Relaxed point defects in AlGaTe2 (P63mc)

Each is one defect in a periodic cell, named by the atoms that it adds and removes. Nearby atoms may have rearranged, and its site needn't be the most stable one. Unless it was free, the lattice is the bulk crystal's, which may come from another functional.

One Ga vacancy (Al14Ga13Te28, charge +1), relaxed in r2SCAN+rVV10:
55
Lattice="8.1554 7.0627 0 -2.0388 10.5941 0 0 0 17.0555" pbc="T T T"
Te 2.016 5.73 1.859
Te 4.12 9.368 1.87
Te 1.982 12.926 1.878
Te 6.145 12.799 1.957
Te 6.267 5.865 2.068
Te -0.123 9.392 2.108
Te 0.004 1.993 2.549
Al 4.045 6.98 3.031
Al 0.032 6.97 3.12
Al 2.058 10.553 3.072
Al 4.055 14.039 3.081
Al 2.055 3.486 3.309
Al 6.07 10.51 3.316
Al 6.101 17.319 4.047
Ga 4.004 7.146 5.501
Ga 2.092 10.726 5.543
Ga 0.032 7.107 5.608
Ga 4.099 14.192 5.558
Ga 1.99 3.586 5.788
Ga 6.113 10.628 5.807
Te 6.409 6.239 6.212
Te -0.251 9.711 6.281
Te 2.084 6.012 6.925
Te 3.99 9.443 6.895
Te 2.11 13.051 6.906
Te 6.126 13.087 6.893
Te -0.003 2.422 7.03
Te 6.111 15.318 10.142
Te 0.002 4.699 10.171
Te 4.088 4.722 10.179
Te 2.019 8.25 10.186
Te 6.101 8.234 10.169
Te 0.004 11.774 10.181
Te 4.079 11.773 10.183
Al 0.002 0.005 11.414
Al 2.059 3.535 11.425
Al -0.017 7.065 11.411
Al 4.071 7.072 11.433
Al 2.046 10.603 11.435
Al 6.12 10.584 11.421
Al 4.098 14.136 11.421
Ga 2.054 3.533 13.912
Ga 0.004 7.047 13.906
Ga 4.095 7.065 13.919
Ga -2.031 10.585 13.899
Ga 2.049 10.593 13.916
Ga 6.128 10.588 13.907
Ga 4.093 14.123 13.904
Te -0.005 4.699 15.177
Te 4.083 4.713 15.178
Te 2.026 8.236 15.168
Te 6.125 8.24 15.179
Te -0.013 11.769 15.171
Te 4.077 11.773 15.174
Te 6.115 15.303 15.173

One Ga vacancy (Al14Ga13Te28, charge -1), loosely relaxed in r2SCAN+rVV10:
55
Lattice="8.1554 7.0627 0 -2.0388 10.5941 0 0 0 17.0555" pbc="T T T"
Te 2.037 5.884 1.664
Te 4.057 9.395 1.717
Te 6.127 12.939 1.722
Te 2.039 12.959 1.731
Te -0.006 2.129 2.233
Te 6.3 6.005 2.227
Te -0.184 9.519 2.219
Al 2.046 3.581 3.008
Al 0.019 7.015 3.01
Al 4.014 7.051 3.006
Al 2.066 10.606 3.014
Al 6.06 10.611 3.014
Al 4.072 14.088 3.011
Al 8.129 7.08 4.461
Ga 2.068 3.598 5.486
Ga 0.019 6.986 5.492
Ga 3.983 7.061 5.476
Ga 2.082 10.617 5.486
Ga 6.035 10.616 5.49
Ga 4.089 14.057 5.482
Te 0.005 2.154 6.38
Te 6.28 5.998 6.367
Te -0.17 9.508 6.388
Te 4.055 9.382 6.815
Te 6.135 12.931 6.823
Te 2.047 12.961 6.795
Te 2.039 5.882 6.874
Te 0 11.776 10.249
Te 6.127 15.31 10.248
Te 0.004 4.696 10.274
Te 4.1 4.715 10.272
Te 6.124 8.238 10.251
Te 2.031 8.252 10.275
Te 4.082 11.772 10.281
Al 2.065 3.527 11.526
Al 0.004 7.059 11.526
Al 4.092 7.074 11.525
Al -2.024 10.596 11.523
Al 2.039 10.605 11.531
Al 6.128 10.581 11.529
Al 4.109 14.132 11.53
Ga 2.067 3.522 14.007
Ga 0.001 7.068 14.006
Ga 4.101 7.08 14.005
Ga -2.023 10.597 14.005
Ga 2.035 10.604 14.008
Ga 6.133 10.578 14.006
Ga 4.111 14.141 14.008
Te 0.007 4.704 15.268
Te 4.093 4.724 15.275
Te 2.032 8.247 15.272
Te 6.13 8.237 15.301
Te -0.009 11.773 15.305
Te 4.08 11.775 15.261
Te 6.124 15.32 15.304

One Ga vacancy (Al14Ga13Te28, charge -3), loosely relaxed in r2SCAN+rVV10:
55
Lattice="8.1554 7.0627 0 -2.0388 10.5941 0 0 0 17.0555" pbc="T T T"
Te -0.048 9.471 1.688
Te -0.011 2.275 1.804
Te 2.007 5.91 1.843
Te 6.151 5.944 1.758
Te 4.11 9.444 1.844
Te 2.015 12.921 1.837
Te 6.076 13.01 1.847
Al 1.93 3.503 2.985
Al 4.137 7.019 2.982
Al -0.032 7.232 2.977
Al 1.925 10.514 2.982
Al 6.213 10.599 2.984
Al 4.007 14.271 2.983
Al 6.11 17.544 4.999
Ga 1.972 3.512 5.471
Ga 4.082 7.036 5.48
Ga -0.03 7.158 5.478
Ga 1.965 10.528 5.481
Ga 6.168 10.603 5.464
Ga 4.003 14.204 5.471
Te 2.008 5.887 6.725
Te 4.112 9.437 6.716
Te 2.016 12.911 6.72
Te 6.08 12.988 6.707
Te -0.007 2.301 6.756
Te 6.09 5.903 6.825
Te 0.004 9.417 6.88
Te 0.013 4.702 10.23
Te 4.09 4.693 10.234
Te 2.065 8.225 10.243
Te 6.14 8.231 10.244
Te 6.131 15.293 10.249
Te 0.019 11.762 10.252
Te 4.088 11.763 10.26
Al 2.056 3.529 11.514
Al 4.115 7.044 11.514
Al 0.03 7.05 11.512
Al -2.011 10.585 11.517
Al 2.06 10.573 11.519
Al 6.15 10.583 11.51
Al 4.096 14.126 11.514
Ga 2.067 3.524 13.996
Ga 4.117 7.049 13.995
Ga 0.029 7.051 13.996
Ga -2.004 10.595 14.001
Ga 2.058 10.573 14
Ga 6.165 10.581 13.991
Ga 4.094 14.137 13.995
Te 0.015 4.706 15.295
Te 4.08 4.7 15.299
Te 2.065 8.221 15.285
Te 6.137 8.237 15.289
Te 0.02 11.767 15.291
Te 4.099 11.766 15.252
Te 6.128 15.301 15.277

One Al vacancy (Al13Ga14Te28, charge -1), loosely relaxed in r2SCAN+rVV10:
55
Lattice="8.1554 7.0627 0 -2.0388 10.5941 0 0 0 17.0555" pbc="T T T"
Te 0.078 2.412 1.791
Te 2.262 5.938 1.764
Te 4.185 9.392 1.767
Te 0.05 9.502 1.823
Te 2.184 13.084 1.793
Te 6.14 13.076 1.776
Te 6.644 6.21 2.776
Al 2.056 3.57 2.935
Al 0.14 7.146 2.892
Al 2.105 10.621 2.89
Al 6.218 10.664 2.906
Al 4.162 7.133 3.188
Al 4.167 14.189 3.198
Ga 7.764 6.819 5.263
Ga 2.003 3.502 5.414
Ga -0.056 6.912 5.367
Ga 1.978 10.586 5.364
Ga 5.95 10.599 5.379
Ga 3.912 7.023 5.639
Ga 3.977 13.989 5.651
Te -0.132 2.153 6.425
Te -0.201 9.384 6.424
Te 1.894 5.795 6.846
Te 3.966 9.436 6.798
Te 1.902 12.833 6.82
Te 6.119 12.864 6.81
Te 5.963 5.789 6.904
Te -0.003 4.694 10.329
Te 4.069 4.699 10.329
Te 2.028 8.248 10.289
Te 6.123 8.249 10.309
Te -0.011 11.771 10.307
Te 4.082 11.769 10.318
Te 6.123 15.305 10.303
Al 2.043 3.521 11.594
Al 0.011 7.064 11.569
Al 4.083 7.072 11.552
Al -2.03 10.592 11.578
Al 2.041 10.596 11.566
Al 6.124 10.59 11.594
Al 4.097 14.124 11.569
Ga 0.015 7.073 14.047
Ga 4.092 7.086 14.027
Ga 2.047 10.599 14.045
Ga 4.11 14.14 14.043
Ga 2.056 3.531 14.071
Ga -2.019 10.604 14.057
Ga 6.141 10.595 14.072
Te 0.01 4.732 15.333
Te 4.102 4.734 15.303
Te 2.045 8.249 15.316
Te 6.121 8.232 15.333
Te 0.01 11.777 15.341
Te 4.08 11.782 15.311
Te 6.119 15.321 15.333

One Al vacancy (Al13Ga14Te28, charge -3), relaxed in r2SCAN+rVV10:
55
Lattice="8.1554 7.0627 0 -2.0388 10.5941 0 0 0 17.0555" pbc="T T T"
Te -0.027 9.456 1.815
Te 0 2.29 1.88
Te 2.022 5.899 1.869
Te 6.155 5.922 1.86
Te 4.103 9.423 1.884
Te 2.029 12.935 1.87
Te 6.096 12.993 1.885
Al 1.953 3.508 3.043
Al -0.007 7.182 3.049
Al 1.965 10.536 3.05
Al 6.202 10.591 3.042
Al 4.131 7.01 3.051
Al 4.025 14.232 3.059
Ga 6.104 17.59 4.865
Ga 1.98 3.518 5.532
Ga 4.093 7.016 5.545
Ga -0.005 7.132 5.544
Ga 1.993 10.538 5.54
Ga 6.172 10.595 5.523
Ga 4.025 14.189 5.544
Te 0.002 2.307 6.771
Te 2.019 5.88 6.805
Te 6.12 5.899 6.83
Te -0.004 9.428 6.849
Te 4.113 9.416 6.769
Te 2.023 12.921 6.78
Te 6.103 12.972 6.771
Te 0.001 4.705 10.272
Te 4.081 4.703 10.273
Te 2.047 8.239 10.278
Te 6.121 8.239 10.295
Te 0.005 11.772 10.295
Te 4.082 11.77 10.302
Te 6.122 15.299 10.295
Al 2.049 3.538 11.556
Al 0.021 7.055 11.551
Al 4.089 7.052 11.552
Al -2.025 10.592 11.559
Al 2.048 10.584 11.555
Al 6.139 10.593 11.555
Al 4.083 14.131 11.555
Ga 2.054 3.537 14.04
Ga 0.015 7.058 14.035
Ga 4.094 7.058 14.036
Ga -2.026 10.596 14.046
Ga 2.042 10.583 14.037
Ga 6.145 10.589 14.036
Ga 4.084 14.137 14.037
Te 0.002 4.711 15.331
Te 4.078 4.712 15.334
Te 2.045 8.235 15.325
Te 6.118 8.244 15.327
Te 0.003 11.775 15.325
Te 4.079 11.769 15.296
Te 6.117 15.303 15.32

One Al vacancy (Al13Ga14Te28, charge -2, atomic moments summing to 0.6 μB), loosely relaxed in r2SCAN+rVV10:
55
Lattice="8.1554 7.0627 0 -2.0388 10.5941 0 0 0 17.0555" pbc="T T T"
Te 2.044 5.889 1.77
Te 4.104 9.408 1.82
Te 2.033 12.944 1.822
Te 6.105 12.98 1.828
Te -0.089 9.483 2.045
Te 0.009 2.224 2.085
Te 6.255 5.985 2.167
Al 2.004 3.555 3.043
Al 0.022 7.092 3.035
Al 2.035 10.562 3.043
Al 6.146 10.613 3.044
Al 4.058 7.04 3.063
Al 4.037 14.153 3.069
Ga 8.096 7.045 4.777
Ga 2.033 3.569 5.53
Ga 0.006 7.027 5.523
Ga 4.008 7.054 5.543
Ga 2.053 10.585 5.523
Ga 6.087 10.622 5.523
Ga 4.038 14.101 5.547
Te -0.005 2.26 6.606
Te 6.156 5.929 6.641
Te -0.077 9.449 6.612
Te 4.083 9.409 6.831
Te 2.019 12.931 6.83
Te 6.113 12.956 6.832
Te 2.02 5.88 6.883
Te 0 4.698 10.293
Te 4.093 4.709 10.288
Te 2.036 8.247 10.292
Te 6.123 8.238 10.287
Te 0 11.77 10.287
Te 4.083 11.771 10.304
Te 6.125 15.304 10.284
Al 4.09 7.064 11.55
Al 2.058 3.53 11.553
Al 0.01 7.057 11.553
Al -2.026 10.591 11.559
Al 2.045 10.596 11.557
Al 6.13 10.585 11.559
Al 4.099 14.129 11.556
Ga 2.062 3.527 14.036
Ga 0.008 7.062 14.035
Ga 4.096 7.071 14.031
Ga -2.025 10.596 14.042
Ga 2.04 10.595 14.036
Ga 6.139 10.582 14.037
Ga 4.103 14.139 14.035
Te 0.007 4.705 15.314
Te 4.09 4.719 15.313
Te 2.037 8.242 15.313
Te 6.122 8.237 15.332
Te -0.001 11.774 15.333
Te 4.081 11.773 15.295
Te 6.122 15.312 15.333

One Te vacancy (Al14Ga14Te27, charge +2), loosely relaxed in r2SCAN+rVV10:
55
Lattice="8.1554 7.0627 0 -2.0388 10.5941 0 0 0 17.0555" pbc="T T T"
Te 2.034 5.905 1.697
Te 6.077 5.859 1.714
Te 0.016 9.399 1.712
Te 4.051 9.399 1.718
Te 2.069 12.936 1.728
Te 6.117 12.978 1.727
Te -0.007 2.349 1.845
Al 2.076 3.562 2.903
Al 6.054 10.622 2.916
Al 6.095 17.588 2.906
Al 0.001 7.059 2.988
Al 4.058 7.058 2.984
Al 2.02 10.59 2.984
Al 4.074 14.127 3.01
Ga 2.442 3.791 5.353
Ga 5.679 10.814 5.369
Ga 6.102 17.148 5.355
Ga -0.007 7.022 5.483
Ga 4.087 7.071 5.477
Ga 1.974 10.607 5.474
Ga 4.095 14.14 5.524
Te 2.037 5.888 6.842
Te -0.02 9.422 6.844
Te 4.043 9.398 6.83
Te 2.028 12.952 6.831
Te 6.116 5.923 6.858
Te 6.142 12.922 6.858
Te 0.002 4.696 10.329
Te 4.084 4.712 10.346
Te 6.128 8.241 10.34
Te -0.005 11.774 10.333
Te 4.075 11.769 10.341
Te 2.042 8.237 10.354
Te 6.129 15.297 10.352
Al 2.051 3.529 11.593
Al 0.016 7.045 11.603
Al 4.098 7.064 11.602
Al -2.024 10.591 11.602
Al 2.042 10.598 11.599
Al 6.125 10.594 11.594
Al 4.091 14.121 11.598
Ga 2.05 3.529 14.072
Ga 0.013 7.056 14.083
Ga 4.102 7.068 14.082
Ga -2.02 10.595 14.082
Ga 2.047 10.599 14.078
Ga 6.133 10.589 14.073
Ga 4.093 14.127 14.076
Te 0.001 4.701 15.345
Te 4.076 4.709 15.334
Te 2.042 8.243 15.337
Te 4.083 11.771 15.335
Te 6.118 15.306 15.345
Te 6.129 8.244 15.353
Te 0 11.779 15.352

One Te vacancy (Al14Ga14Te27, charge -2), loosely relaxed in r2SCAN+rVV10:
55
Lattice="8.1554 7.0627 0 -2.0388 10.5941 0 0 0 17.0555" pbc="T T T"
Te -0.089 2.301 1.683
Te 4.013 9.37 1.825
Te 6.074 12.965 1.829
Te 6.091 5.889 1.871
Te 0.03 9.402 1.874
Te 1.989 5.772 2
Te 1.934 12.967 2.048
Al 0.005 0.018 3.137
Al 6.074 10.561 3.092
Al 4.033 7.037 3.16
Al -0.058 7.054 3.153
Al 2.052 10.558 3.197
Al 4.058 14.149 3.153
Al 1.772 3.4 3.32
Ga 0.357 0.41 5.609
Ga 0.855 2.943 5.622
Ga 4.063 7.015 5.647
Ga 0.029 7.069 5.635
Ga 6.543 10.634 5.565
Ga 4.102 14.256 5.622
Ga 2.241 10.651 5.676
Te 1.96 13.068 6.7
Te 1.978 5.687 6.78
Te 6.322 6.088 6.767
Te 0.133 9.446 6.843
Te 4.331 9.413 6.824
Te 6.104 12.976 6.825
Te 0 4.693 10.204
Te 4.098 4.717 10.189
Te 2.062 8.243 10.196
Te 6.144 8.258 10.236
Te 0.008 11.786 10.21
Te 4.083 11.776 10.2
Te 6.131 15.309 10.23
Al 2.068 3.547 11.461
Al 0.033 7.058 11.451
Al 4.101 7.058 11.459
Al -2.009 10.602 11.485
Al 2.061 10.594 11.46
Al 6.122 10.611 11.489
Al 4.09 14.124 11.467
Ga 2.069 3.531 13.945
Ga 0.021 7.061 13.933
Ga 4.101 7.061 13.938
Ga 2.057 10.593 13.944
Ga 4.096 14.128 13.95
Ga -2.013 10.598 13.96
Ga 6.136 10.597 13.968
Te 0.02 4.717 15.228
Te 4.085 4.714 15.238
Te 2.045 8.233 15.22
Te 6.12 8.233 15.233
Te 0.016 11.775 15.241
Te 4.076 11.777 15.241
Te 6.129 15.305 15.232

One Te vacancy (Al14Ga14Te27, charge +1, atomic moments summing to 0.4 μB), relaxed in r2SCAN+rVV10:
55
Lattice="8.1554 7.0627 0 -2.0388 10.5941 0 0 0 17.0555" pbc="T T T"
Te -0.017 2.359 1.678
Te 2.019 5.894 1.748
Te 6.089 5.866 1.738
Te 0.024 9.414 1.742
Te 4.065 9.397 1.771
Te 2.053 12.945 1.794
Te 6.114 12.962 1.755
Al 1.993 3.52 2.936
Al 8.139 7.078 2.896
Al 6.117 10.589 2.949
Al 4.056 7.04 3.015
Al -0.019 7.075 3.015
Al 2.033 10.59 3.036
Al 4.085 14.134 3.042
Ga 2.093 3.586 5.416
Ga 6.003 10.632 5.44
Ga 6.102 17.442 5.366
Ga 4.054 7.023 5.495
Ga -0.034 7.062 5.502
Ga 2.021 10.6 5.518
Ga 4.116 14.144 5.534
Te 1.992 5.854 6.79
Te 6.153 5.954 6.811
Te 4.092 9.373 6.791
Te -0.052 9.463 6.804
Te 6.144 12.908 6.825
Te 1.997 12.987 6.772
Te 0.005 4.693 10.334
Te 4.089 4.71 10.336
Te 2.045 8.242 10.332
Te 6.13 8.246 10.336
Te -0.003 11.775 10.328
Te 4.082 11.769 10.327
Te 6.127 15.299 10.353
Al 2.059 3.529 11.59
Al 0.023 7.05 11.589
Al 4.096 7.064 11.586
Al -2.022 10.596 11.598
Al 2.05 10.597 11.582
Al 6.125 10.595 11.593
Al 4.091 14.117 11.594
Ga 2.058 3.533 14.067
Ga 0.016 7.065 14.068
Ga 4.095 7.063 14.067
Ga -2.017 10.595 14.075
Ga 2.056 10.594 14.062
Ga 6.13 10.598 14.069
Ga 4.093 14.129 14.072
Te 0.005 4.713 15.33
Te 4.08 4.713 15.336
Te 2.045 8.242 15.329
Te 6.122 8.243 15.33
Te 0.012 11.777 15.335
Te 4.078 11.775 15.332
Te 6.121 15.305 15.34

One Te vacancy (Al14Ga14Te27, charge -1, atomic moments summing to 0.5 μB), relaxed in r2SCAN+rVV10:
55
Lattice="8.1554 7.0627 0 -2.0388 10.5941 0 0 0 17.0555" pbc="T T T"
Te -0.051 2.322 1.61
Te 1.984 5.821 1.927
Te 6.114 5.889 1.863
Te 0.023 9.414 1.861
Te 4.068 9.377 1.888
Te 6.085 12.929 1.865
Te 1.967 12.964 1.964
Al 0.009 0.075 3.066
Al 4.036 7.012 3.138
Al -0.054 7.069 3.131
Al 6.174 10.529 3.098
Al 4.055 14.14 3.128
Al 1.826 3.433 3.179
Al 2.051 10.578 3.158
Ga 0.232 0.405 5.56
Ga 1.198 3.052 5.596
Ga 4.023 6.968 5.614
Ga -0.055 7.079 5.608
Ga 6.593 10.498 5.608
Ga 2.164 10.627 5.633
Ga 4.055 14.225 5.596
Te 1.864 13.052 6.696
Te 1.899 5.679 6.758
Te 6.282 6.065 6.768
Te 4.264 9.376 6.775
Te 0.048 9.479 6.823
Te 6.069 12.92 6.807
Te 0.004 4.695 10.237
Te 4.103 4.715 10.224
Te 2.057 8.252 10.219
Te 0.007 11.789 10.238
Te 4.086 11.78 10.234
Te 6.147 8.264 10.257
Te 6.134 15.31 10.252
Al 2.07 3.546 11.493
Al 0.034 7.062 11.48
Al 4.101 7.067 11.478
Al -2.009 10.602 11.511
Al 2.06 10.6 11.487
Al 6.127 10.612 11.517
Al 4.099 14.128 11.5
Ga 2.069 3.539 13.976
Ga 0.027 7.074 13.963
Ga 4.101 7.065 13.958
Ga -2.012 10.598 13.988
Ga 2.066 10.592 13.971
Ga 6.137 10.603 13.996
Ga 4.1 14.137 13.983
Te 0.019 4.729 15.248
Te 6.119 8.237 15.25
Te 4.087 4.723 15.26
Te 2.056 8.238 15.251
Te 0.022 11.778 15.252
Te 4.081 11.782 15.263
Te 6.133 15.307 15.261

One interstitial Ga atom (Al14Ga15Te28, charge +1), relaxed in r2SCAN+rVV10:
57
Lattice="8.1554 7.0627 0 -2.0388 10.5941 0 0 0 17.0555" pbc="T T T"
Te 2.033 5.887 1.842
Te 4.078 9.424 1.824
Te 2.03 12.948 1.823
Te 6.106 12.959 1.831
Te -0.004 2.382 1.966
Te 6.092 5.885 1.964
Te 0.015 9.408 1.957
Al 2.08 3.559 3.141
Al -0.016 7.01 3.139
Al 4.012 7.107 3.137
Al 2.076 10.627 3.131
Al 6.055 10.631 3.134
Al 4.058 14.073 3.133
Al 8.144 7.067 3.23
Ga 2.039 3.531 5.613
Ga -0.027 7.046 5.61
Ga 4.046 7.084 5.609
Ga 2.032 10.602 5.606
Ga 6.086 10.607 5.609
Ga 4.054 14.111 5.609
Ga 8.137 7.061 5.679
Te -0.009 2.375 6.868
Te 2.033 5.886 6.864
Te 6.084 5.875 6.863
Te 0.014 9.402 6.865
Te 4.073 9.427 6.877
Te 2.036 12.937 6.879
Te 6.102 12.95 6.879
Te 0.007 4.706 10.213
Te 4.089 4.717 10.205
Te 2.04 8.243 10.222
Te 6.085 8.265 10.224
Te 0.04 11.797 10.227
Te 4.086 11.775 10.23
Te 6.125 15.267 10.221
Al -2.027 10.598 11.35
Al 2.059 3.56 11.468
Al 0.029 7.05 11.471
Al 4.074 7.051 11.47
Al 2.068 10.585 11.473
Al 6.137 10.616 11.473
Al 4.073 14.127 11.469
Ga -2.029 10.598 13.8
Ga 2.045 3.614 13.949
Ga 0.079 7.036 13.949
Ga 4.037 7.016 13.95
Ga 2.114 10.541 13.946
Ga 6.144 10.675 13.945
Ga 4.012 14.106 13.944
Te 6.107 8.255 15.127
Te 0.013 11.776 15.12
Te 6.114 15.293 15.119
Te 0.007 4.719 15.281
Te 4.07 4.713 15.288
Te 2.049 8.234 15.281
Te 4.081 11.779 15.255
Ga 0.004 0.002 16.987

One interstitial Ga atom (Al14Ga15Te28, charge +3), relaxed in r2SCAN+rVV10:
57
Lattice="8.1554 7.0627 0 -2.0388 10.5941 0 0 0 17.0555" pbc="T T T"
Te -0.027 2.379 1.646
Te 2.026 5.933 1.639
Te 0.001 9.395 1.642
Te 4.118 9.403 1.631
Te 2.047 12.958 1.628
Te 6.068 5.844 1.651
Te 6.116 12.959 1.765
Al 2.034 3.562 2.802
Al 8.118 7.053 2.783
Al 2.059 10.585 2.802
Al 0.011 7.09 2.932
Al 4.06 7.074 2.914
Al 6.101 10.573 2.932
Al 4.028 14.117 2.93
Ga 8.049 7.033 5.248
Ga 2.046 3.615 5.267
Ga 2.109 10.547 5.269
Ga 0.016 6.911 5.441
Ga 4.062 7.07 5.403
Ga 5.948 10.639 5.442
Ga 4.179 14.208 5.438
Te 0.028 2.336 6.504
Te -0.022 9.456 6.5
Te 2.013 12.915 6.536
Te 2.08 5.839 6.727
Te 6.129 5.935 6.718
Te 4.011 9.4 6.75
Te 6.118 12.949 6.772
Ga 0.001 11.748 8.106
Te 0.003 4.707 10.406
Te 4.091 4.692 10.398
Te 2.03 8.234 10.395
Te 6.12 8.248 10.395
Te 4.09 11.756 10.395
Te 6.108 15.292 10.406
Te 0.007 11.767 10.841
Al 4.09 7.055 11.646
Al 8.012 6.967 11.748
Al 0.002 7.065 11.675
Al 6.141 10.589 11.681
Al 4.083 14.095 11.678
Al 2.053 3.706 11.755
Al 2.21 10.496 11.752
Ga 4.098 7.067 14.126
Ga 2.044 3.553 14.226
Ga 0.006 7.07 14.152
Ga 2.074 10.592 14.224
Ga 6.138 10.593 14.161
Ga 4.079 14.119 14.157
Ga 6.111 17.646 14.219
Te -0.013 4.73 15.43
Te 4.087 4.732 15.414
Te 2.046 8.219 15.402
Te 6.106 8.241 15.422
Te -0.002 11.771 15.41
Te 4.105 11.782 15.431
Te 6.108 15.287 15.425

One interstitial Ga atom (Al14Ga15Te28, charge -1), relaxed in r2SCAN+rVV10:
57
Lattice="8.1554 7.0627 0 -2.0388 10.5941 0 0 0 17.0555" pbc="T T T"
Te 0.071 2.429 1.647
Te 6.119 5.846 1.648
Te 0.109 9.351 1.673
Te 2.184 5.92 1.833
Te 2.116 12.938 1.791
Te 6.212 12.927 1.788
Te 4.052 9.451 1.868
Al -1.989 10.594 2.79
Al 2.099 3.516 3.018
Al 0.098 7.041 3.017
Al 6.165 10.509 3.017
Al 4.165 14.133 2.994
Al 4.292 7.142 3.149
Al 1.906 10.667 3.149
Ga 6.737 7.724 4.783
Ga -0.509 11.299 4.766
Ga 2.11 3.577 5.487
Ga 0.024 7.13 5.505
Ga 6.164 10.669 5.475
Ga 4.142 14.177 5.475
Ga 3.99 6.949 5.616
Ga 2.195 10.54 5.609
Te 0.052 2.264 6.653
Te 6.163 5.899 6.756
Te 4.25 9.385 6.819
Te 0.039 9.479 6.763
Te 2.136 12.985 6.756
Te 6.164 13 6.788
Te 1.939 5.885 6.907
Te 2.049 8.238 10.249
Te -0.005 4.676 10.259
Te 4.094 4.694 10.259
Te 6.13 8.224 10.271
Te 0.013 11.762 10.264
Te 4.09 11.759 10.257
Te 6.124 15.291 10.26
Al 2.057 3.521 11.515
Al 0.021 7.044 11.498
Al 4.09 7.048 11.512
Al -2.017 10.58 11.522
Al 2.062 10.583 11.52
Al 6.125 10.576 11.53
Al 4.098 14.108 11.521
Ga 2.057 3.521 13.992
Ga 0.024 7.055 13.979
Ga 4.102 7.051 13.99
Ga -2.021 10.588 13.998
Ga 2.062 10.58 13.999
Ga 6.14 10.588 14.007
Ga 4.095 14.116 13.999
Te 0.016 4.713 15.265
Te 4.079 4.699 15.265
Te 2.054 8.223 15.261
Te 6.124 8.232 15.275
Te 0.01 11.762 15.269
Te 4.086 11.764 15.274
Te 6.13 15.295 15.261

One interstitial Ga atom (Al14Ga15Te28, charge -3), loosely relaxed in r2SCAN+rVV10:
57
Lattice="8.1554 7.0627 0 -2.0388 10.5941 0 0 0 17.0555" pbc="T T T"
Te 1.927 6.051 1.605
Te 6.014 13.133 1.637
Te -0.15 9.675 1.655
Te -0.197 2.52 1.807
Te 6.002 6.092 1.763
Te 3.872 9.583 1.755
Te 1.788 13.189 1.953
Al -0.079 7.337 2.921
Al 3.961 14.271 2.884
Al 3.879 7.202 2.973
Al 1.854 10.795 3.007
Al 5.918 10.836 2.962
Al 8.04 7.226 3.05
Al 1.254 4.125 3.351
Ga 0.016 5.926 4.927
Ga 4.227 14.316 5.328
Ga 5.749 10.741 5.417
Ga 3.907 7.105 5.457
Ga 8.076 7.2 5.535
Ga 1.839 10.591 5.483
Ga 2.101 3.556 5.578
Te -0.281 2.556 6.629
Te 2.271 12.996 6.626
Te 6.014 5.997 6.705
Te 6.137 13.064 6.66
Te 1.961 5.933 6.818
Te 3.867 9.433 6.765
Te -0.144 9.694 6.981
Ga 1.956 1.706 8.322
Te 6.303 8.076 10.218
Te 4.205 11.647 10.223
Te 0.132 4.494 10.309
Te 4.176 4.545 10.311
Te 2.121 8.126 10.301
Te 6.227 15.13 10.355
Te 0.347 11.479 11.006
Al 0.162 6.87 11.545
Al 4.215 6.997 11.504
Al 6.135 10.4 11.541
Al 2.158 3.433 11.644
Al -1.956 10.434 11.587
Al 4.171 13.922 11.554
Al 3.465 9.721 12.123
Ga 0.104 6.93 14.026
Ga 4.15 7.025 13.967
Ga -2.025 10.518 14.041
Ga 6.134 10.534 14.003
Ga 2.102 10.559 13.985
Ga 4.138 14.01 14.043
Ga 2.125 3.54 14.106
Te 2.092 8.128 15.305
Te 6.146 8.189 15.295
Te 0.033 11.711 15.271
Te 6.194 15.21 15.26
Te 0.056 4.632 15.372
Te 4.188 4.652 15.354
Te 4.167 11.714 15.389

One interstitial Ga atom (Al14Ga15Te28, charge +2, atomic moments summing to 0.6 μB), relaxed in r2SCAN+rVV10:
57
Lattice="8.1554 7.0627 0 -2.0388 10.5941 0 0 0 17.0555" pbc="T T T"
Te 4.083 9.4 1.642
Te -0.023 2.371 1.684
Te 2.038 5.905 1.65
Te 6.086 5.882 1.653
Te -0.011 9.407 1.666
Te 2.043 12.95 1.665
Te 6.115 12.954 1.688
Al 2.032 3.553 2.859
Al -0.002 7.064 2.905
Al 4.059 7.068 2.925
Al 8.121 7.056 2.858
Al 2.043 10.581 2.857
Al 6.076 10.597 2.909
Al 4.063 14.137 2.899
Ga 2.034 3.595 5.325
Ga 8.066 7.031 5.326
Ga 2.081 10.539 5.324
Ga 0.01 6.914 5.397
Ga 4.064 7.061 5.411
Ga 5.938 10.65 5.399
Ga 4.198 14.211 5.385
Te 2.068 12.941 6.546
Te -0.034 2.363 6.551
Te -0.018 9.396 6.565
Te 2.064 5.859 6.725
Te 6.11 5.909 6.729
Te 4.032 9.397 6.741
Te 6.118 12.953 6.739
Ga 0.003 11.784 8.085
Te 0.009 4.708 10.386
Te 4.091 4.697 10.378
Te 2.038 8.236 10.377
Te 6.124 8.243 10.38
Te 4.09 11.76 10.375
Te 6.112 15.293 10.387
Te 0.011 11.765 10.868
Al 4.092 7.056 11.639
Al 2.056 3.706 11.749
Al 8.014 6.967 11.747
Al 0.008 7.065 11.66
Al 2.215 10.496 11.748
Al 6.14 10.592 11.661
Al 4.085 14.102 11.661
Ga 0.006 7.064 14.14
Ga 4.098 7.067 14.125
Ga 6.136 10.598 14.142
Ga 4.09 14.119 14.141
Ga 2.052 3.57 14.21
Ga 8.134 7.046 14.208
Ga 2.087 10.571 14.21
Te -0.015 4.724 15.424
Te 4.103 4.728 15.411
Te 2.041 8.208 15.41
Te 6.102 8.256 15.418
Te 0.002 11.771 15.382
Te 4.103 11.782 15.421
Te 6.114 15.285 15.423
